Relaxed structures: P42/n Nb3Si(100) on Pm-3n Nb3Ge(100)

1 cell of Nb3Si(100) on 2 of Nb3Ge(100), with [001] along [010]; the film is strained by +0.6% and −1.1% in the plane and +0.3% along its normal. The learned potential PET-MAD placed the film on the substrate, for up to three pairs of terminations. DFT then relaxed up to 6 Å on each side of the interface, with the rest of the substrate held and the rest of the film rigid, and the same atoms of each slab alone.

The interface (10 Ge, 66 Nb and 12 Si atoms), relaxed in r2SCAN+rVV10:
88
Lattice="5.1336 0 0 0 10.2672 0 0 0 40.32" pbc="T T F"
Ge 2.569 2.573 6.844
Ge 2.569 7.707 6.844
Nb 3.904 0.002 6.859
Nb 1.235 5.131 6.856
Nb 3.904 5.136 6.859
Nb 1.235 10.265 6.856
Nb 0.003 2.568 7.837
Nb 0.003 7.701 7.837
Nb 2.567 1.281 9.274
Nb 2.567 3.854 9.276
Ge 0 5.132 9.341
Nb 2.567 6.415 9.274
Nb 2.567 8.987 9.276
Ge 0 10.265 9.341
Nb 5.133 2.565 10.526
Nb 5.133 7.699 10.526
Nb 1.283 0 11.831
Nb 3.85 0 11.831
Ge 2.567 2.567 11.831
Nb 1.283 5.134 11.831
Nb 3.85 5.134 11.831
Ge 2.567 7.7 11.831
Nb 0.03 7.719 13.131
Nb 0.009 2.541 13.179
Ge 5.055 5.06 14.27
Nb 2.603 6.445 14.32
Ge -0.001 0.05 14.423
Nb 2.572 1.252 14.374
Nb 2.54 3.844 14.382
Nb 2.585 8.987 14.488
Nb 5.065 7.782 15.752
Nb 0.058 2.586 16.015
Nb 1.301 5.579 16.5
Ge 2.629 2.432 16.738
Nb 1.278 10.1 16.948
Nb 3.849 5.126 17.002
Ge 2.698 7.773 17.239
Nb 3.871 0.109 17.348
Nb 1.227 4.086 18.3
Nb 0.063 7.454 18.407
Nb 1.364 1.503 19.027
Nb 3.834 3.241 19.045
Si 5.133 9.685 19.573
Nb 2.553 9.04 19.708
Nb 2.466 6.138 19.794
Si 5.035 5.402 20.109
Nb 3.883 1.367 20.759
Nb 1.24 3.263 21.012
Nb 4.895 7.682 21.295
Nb 1.204 0.166 21.87
Si 2.296 7.754 21.939
Nb 3.712 4.404 22.068
Nb 1.042 5.589 22.797
Si 2.606 2.079 22.896
Nb 3.638 9.682 23.038
Nb 5.125 2.243 23.528
Nb 3.537 6.648 24.013
Nb 0.986 8.49 24.108
Si 4.836 4.489 24.719
Nb 2.3 3.861 24.837
Nb 2.305 0.902 25.138
Si 4.837 0.272 25.256
Nb 0.968 6.528 25.853
Nb 3.534 8.383 25.968
Nb 5.091 2.523 26.48
Nb 3.626 5.324 26.942
Si 2.556 2.656 27.099
Nb 1.059 9.478 27.171
Nb 3.762 0.416 27.922
Si 2.268 7.242 27.994
Nb 1.195 4.573 28.151
Nb 4.875 7.398 28.648
Nb 1.247 1.468 29.099
Nb 3.844 3.417 29.226
Nb 2.441 8.975 30.014
Si 5.01 9.623 29.953
Si 0.016 5.431 30.32
Nb 2.544 6.058 30.29
Nb 3.792 1.509 30.918
Nb 1.257 3.234 30.996
Nb 4.952 7.595 31.658
Nb 1.193 0.252 32.023
Nb 3.817 4.35 32.186
Si 2.357 7.734 32.418
Nb 1.217 5.148 32.778
Nb 3.769 10.006 32.781
Si 2.528 2.254 33.238
Nb 5.088 2.361 33.52

The strained slab of P42/n Nb3Si(100) alone (36 Nb and 12 Si atoms), relaxed in r2SCAN+rVV10:
48
Lattice="5.1336 0 0 0 10.2672 0 0 0 28" pbc="T T F"
Nb 1.53 1.17 6.837
Nb 3.909 3.377 6.905
Si 4.933 9.511 7.143
Nb 2.342 8.996 7.383
Si 0.138 5.38 7.734
Nb 2.678 5.93 7.903
Nb 3.912 1.374 8.374
Nb 1.302 3.144 8.471
Nb 4.882 7.607 8.924
Nb 1.221 0.107 9.476
Si 2.271 7.776 9.611
Nb 3.809 4.295 9.695
Si 2.579 2.057 10.517
Nb 1.099 5.526 10.457
Nb 3.672 9.643 10.66
Nb 5.123 2.19 11.13
Nb 3.573 6.593 11.596
Nb 0.996 8.446 11.761
Si 4.875 4.446 12.356
Nb 2.339 3.818 12.474
Nb 2.344 0.859 12.775
Si 4.876 0.229 12.894
Nb 1.007 6.485 13.49
Nb 3.573 8.341 13.605
Nb 5.129 2.48 14.117
Nb 3.665 5.281 14.579
Si 2.594 2.613 14.736
Nb 1.098 9.435 14.808
Nb 3.8 0.373 15.559
Si 2.307 7.199 15.631
Nb 1.234 4.53 15.788
Nb 4.914 7.355 16.286
Nb 1.286 1.425 16.736
Nb 3.883 3.374 16.863
Si 5.048 9.58 17.59
Nb 2.479 8.932 17.651
Nb 2.583 6.015 17.928
Si 0.055 5.388 17.957
Nb 3.831 1.466 18.555
Nb 1.296 3.191 18.634
Nb 4.991 7.552 19.296
Nb 1.232 0.209 19.66
Nb 3.856 4.308 19.823
Si 2.396 7.691 20.055
Nb 1.256 5.105 20.415
Nb 3.808 9.963 20.418
Si 2.567 2.211 20.875
Nb 5.127 2.318 21.158

The interface (10 Ge, 66 Nb and 12 Si atoms), relaxed in r2SCAN+rVV10:
88
Lattice="5.1336 0 0 0 10.2672 0 0 0 40.32" pbc="T T F"
Nb 3.904 0.002 6.789
Ge 2.569 2.573 6.774
Nb 1.235 5.131 6.786
Nb 3.904 5.136 6.789
Ge 2.569 7.707 6.774
Nb 1.235 10.265 6.786
Nb 0.003 2.568 7.767
Nb 0.003 7.701 7.767
Nb 2.567 1.281 9.204
Nb 2.567 3.854 9.206
Nb 2.567 6.415 9.204
Nb 2.567 8.987 9.206
Ge 0 5.132 9.271
Ge 0 10.265 9.271
Nb 5.133 2.565 10.456
Nb 5.133 7.699 10.456
Nb 1.283 0 11.761
Nb 3.85 0 11.761
Ge 2.567 2.567 11.761
Nb 1.283 5.134 11.761
Nb 3.85 5.134 11.761
Ge 2.567 7.7 11.761
Nb 0.005 2.542 13.057
Nb 5.133 7.711 13.056
Nb 2.571 1.243 14.307
Nb 2.57 3.837 14.311
Ge 0.003 5.117 14.278
Nb 2.565 6.428 14.311
Ge 0.005 10.256 14.347
Nb 2.572 8.957 14.362
Nb 0.004 2.533 15.645
Nb 5.132 7.692 15.711
Ge 2.572 2.603 16.771
Nb 1.234 5.132 16.821
Nb 3.848 5.154 16.777
Ge 2.556 7.681 16.903
Nb 1.274 10.179 16.982
Nb 3.894 10.154 16.971
Nb 0 2.551 18.353
Nb 5.056 7.687 18.527
Nb 2.616 1.282 19.127
Nb 2.469 4.284 19.223
Si 5.036 4.972 19.162
Nb 2.615 8.716 19.607
Nb 0.016 0.294 19.913
Si 1.343 6.61 20.457
Nb 3.838 6.275 20.923
Si 1.304 2.431 20.982
Nb 3.872 3.046 21.101
Nb 0.057 8.652 21.679
Nb 2.569 0.229 21.843
Nb 1.045 4.705 22.22
Nb 2.459 7.525 22.85
Nb 5.084 1.363 22.988
Si 3.579 4.814 22.987
Nb 2.36 2.587 23.769
Si 3.892 9.395 23.838
Nb 4.925 6.723 24.045
Nb 1.27 9.524 24.47
Nb 4.851 3.662 24.972
Nb 2.281 5.526 25.093
Si 1.016 1.509 25.693
Nb 3.613 0.881 25.811
Nb 3.618 8.189 26.112
Si 1.017 7.559 26.23
Nb 2.281 3.548 26.827
Nb 4.848 5.404 26.942
Nb 1.27 9.81 27.454
Nb 4.939 2.344 27.916
Nb 2.373 6.499 28.145
Si 3.869 9.943 28.073
Nb 5.077 7.718 28.865
Si 3.597 4.249 28.974
Nb 2.497 1.599 29.13
Nb 1.08 4.38 29.633
Nb 2.589 8.819 30.096
Nb 0.026 0.38 30.214
Si 1.29 6.663 30.785
Nb 3.815 6.03 30.887
Nb 3.779 3.083 31.313
Si 1.226 2.447 31.376
Nb 2.607 0.296 32.032
Nb 5.117 8.575 31.965
Nb 1.138 4.769 32.574
Nb 2.66 7.593 32.803
Nb 5.085 1.013 33.114
Si 3.665 4.965 33.291
Nb 2.58 2.521 33.626

The strained slab of P42/n Nb3Si(100) alone (36 Nb and 12 Si atoms), relaxed in r2SCAN+rVV10:
48
Lattice="5.1336 0 0 0 10.2672 0 0 0 28" pbc="T T F"
Si 3.685 4.054 6.543
Nb 2.763 1.571 7.025
Nb 1.156 4.192 7.272
Nb 5.082 0.557 7.904
Nb 2.817 8.725 7.898
Si 1.177 6.637 8.243
Nb 3.71 5.974 8.376
Nb 3.916 3.076 8.97
Si 1.369 2.397 9.051
Nb 0.06 8.712 9.493
Nb 2.63 0.243 9.695
Nb 1.094 4.71 10.122
Nb 2.517 7.448 10.557
Si 3.608 4.897 10.773
Nb 5.117 1.342 10.922
Nb 2.416 2.611 11.641
Si 3.902 9.347 11.673
Nb 4.982 6.751 11.828
Nb 1.298 9.523 12.298
Nb 4.879 3.661 12.8
Nb 2.309 5.525 12.921
Si 1.044 1.508 13.521
Nb 3.641 0.88 13.639
Nb 3.647 8.189 13.94
Si 1.045 7.559 14.058
Nb 2.309 3.547 14.655
Nb 4.876 5.403 14.77
Nb 1.298 9.81 15.282
Nb 4.968 2.343 15.744
Si 3.897 9.943 15.901
Nb 2.401 6.498 15.973
Nb 5.106 7.718 16.693
Si 3.625 4.248 16.802
Nb 2.525 1.598 16.959
Nb 1.108 4.38 17.461
Nb 2.617 8.819 17.924
Nb 0.054 0.379 18.042
Si 1.318 6.662 18.613
Nb 3.843 6.03 18.715
Nb 3.807 3.082 19.141
Si 1.254 2.447 19.204
Nb 0.012 8.574 19.793
Nb 2.635 0.296 19.86
Nb 1.166 4.769 20.402
Nb 2.688 7.592 20.631
Nb 5.113 1.012 20.942
Si 3.693 4.965 21.119
Nb 2.608 2.52 21.453

The interface (10 Ge, 66 Nb and 12 Si atoms), relaxed in r2SCAN+rVV10:
88
Lattice="5.1336 0 0 0 10.2672 0 0 0 40.32" pbc="T T F"
Nb 3.904 0.002 6.838
Ge 2.569 2.573 6.823
Nb 1.235 5.131 6.835
Nb 3.904 5.136 6.838
Ge 2.569 7.707 6.823
Nb 1.235 10.265 6.835
Nb 0.003 2.568 7.816
Nb 0.003 7.701 7.816
Nb 2.567 1.281 9.253
Nb 2.567 3.854 9.255
Ge 0 5.132 9.32
Nb 2.567 6.415 9.253
Nb 2.567 8.987 9.255
Ge 0 10.265 9.32
Nb 5.133 2.565 10.505
Nb 5.133 7.699 10.505
Nb 1.283 0 11.81
Nb 3.85 0 11.81
Ge 2.567 2.567 11.81
Nb 1.283 5.134 11.81
Nb 3.85 5.134 11.81
Ge 2.567 7.7 11.81
Nb 0.009 7.705 13.123
Nb 0.005 2.559 13.152
Nb 2.604 3.861 14.329
Ge 0.015 5.105 14.264
Ge 5.115 0.034 14.397
Nb 2.526 1.29 14.358
Nb 2.584 6.421 14.393
Nb 2.51 8.991 14.397
Nb 5.08 7.699 15.657
Nb 0.096 2.576 15.941
Ge 2.756 2.558 16.706
Nb 1.235 5.096 16.715
Nb 3.732 10.122 16.905
Ge 2.525 7.46 17.019
Nb 1.15 0.327 17.257
Nb 3.717 4.888 18.149
Nb 5.074 7.625 18.111
Nb 1.097 3.18 18.56
Nb 3.658 1.859 19.215
Nb 2.28 9.128 19.199
Si 4.786 9.727 19.487
Nb 1.25 5.988 19.659
Si 4.793 3.959 20.479
Nb 3.676 7.222 20.527
Nb 1.05 1.238 20.656
Nb 2.298 3.972 21.125
Nb 0.917 8.412 21.579
Nb 3.506 0.032 21.74
Si 2.196 6.26 22.362
Nb 4.826 5.63 22.485
Nb 4.78 2.679 22.778
Si 2.181 2.029 22.913
Nb 3.466 8.303 23.5
Nb 0.904 10.149 23.611
Nb 2.464 4.295 24.1
Nb 1.002 7.099 24.584
Si 5.065 4.431 24.741
Nb 3.568 0.987 24.812
Nb 1.137 2.191 25.564
Si 4.777 9.017 25.635
Nb 3.704 6.348 25.792
Nb 2.243 9.143 26.255
Nb 3.795 3.285 26.76
Nb 1.229 5.15 26.881
Si 2.492 1.132 27.478
Nb 5.027 0.506 27.596
Nb 5.029 7.813 27.9
Si 2.497 7.181 28.019
Nb 1.232 3.175 28.612
Nb 3.787 5.026 28.755
Nb 2.265 9.437 29.216
Nb 3.694 1.965 29.707
Si 4.803 9.573 29.828
Nb 1.13 6.12 29.926
Si 5.073 3.856 30.746
Nb 3.57 7.331 30.666
Nb 1.031 1.256 30.871
Nb 2.465 4.052 31.434
Nb 0.945 8.48 31.847
Nb 3.501 10.252 31.968
Nb 4.702 5.676 32.505
Si 2.116 6.261 32.667
Nb 5.041 2.606 32.965
Si 2.444 2.125 33.151
Nb 3.546 8.265 33.444
Nb 0.88 0.091 33.526

The strained slab of P42/n Nb3Si(100) alone (36 Nb and 12 Si atoms), relaxed in r2SCAN+rVV10:
48
Lattice="5.1336 0 0 0 10.2672 0 0 0 28" pbc="T T F"
Nb 2.17 9.302 6.854
Si 4.717 9.467 7.079
Nb 3.523 1.652 7.62
Nb 0.944 6.361 7.608
Si 5.008 3.828 7.956
Nb 3.479 7.308 8.139
Nb 0.944 1.13 8.34
Nb 2.402 4.075 8.673
Nb 0.897 8.405 9.321
Nb 3.504 10.122 9.453
Si 2.163 6.217 10.034
Nb 4.762 5.583 10.071
Si 2.289 2.03 10.387
Nb 4.842 2.672 10.385
Nb 3.437 8.255 11.153
Nb 0.906 10.181 11.26
Nb 2.429 4.245 11.717
Nb 0.977 7.083 12.213
Nb 3.543 0.971 12.442
Si 5.04 4.415 12.37
Nb 1.112 2.175 13.193
Si 4.752 9.001 13.264
Nb 3.679 6.332 13.421
Nb 2.217 9.127 13.885
Nb 3.77 3.269 14.39
Nb 1.204 5.134 14.51
Si 2.467 1.116 15.107
Nb 5.002 0.49 15.226
Nb 5.004 7.797 15.529
Si 2.472 7.165 15.648
Nb 1.207 3.159 16.241
Nb 3.762 5.01 16.384
Nb 2.24 9.421 16.845
Nb 3.669 1.949 17.336
Si 4.778 9.557 17.457
Nb 1.105 6.104 17.555
Nb 3.545 7.315 18.295
Si 5.048 3.84 18.375
Nb 1.006 1.24 18.5
Nb 2.439 4.036 19.064
Nb 0.919 8.463 19.477
Nb 3.476 10.236 19.598
Nb 4.676 5.66 20.135
Si 2.091 6.245 20.296
Nb 5.016 2.59 20.594
Si 2.419 2.109 20.78
Nb 3.521 8.249 21.073
Nb 0.855 0.075 21.155
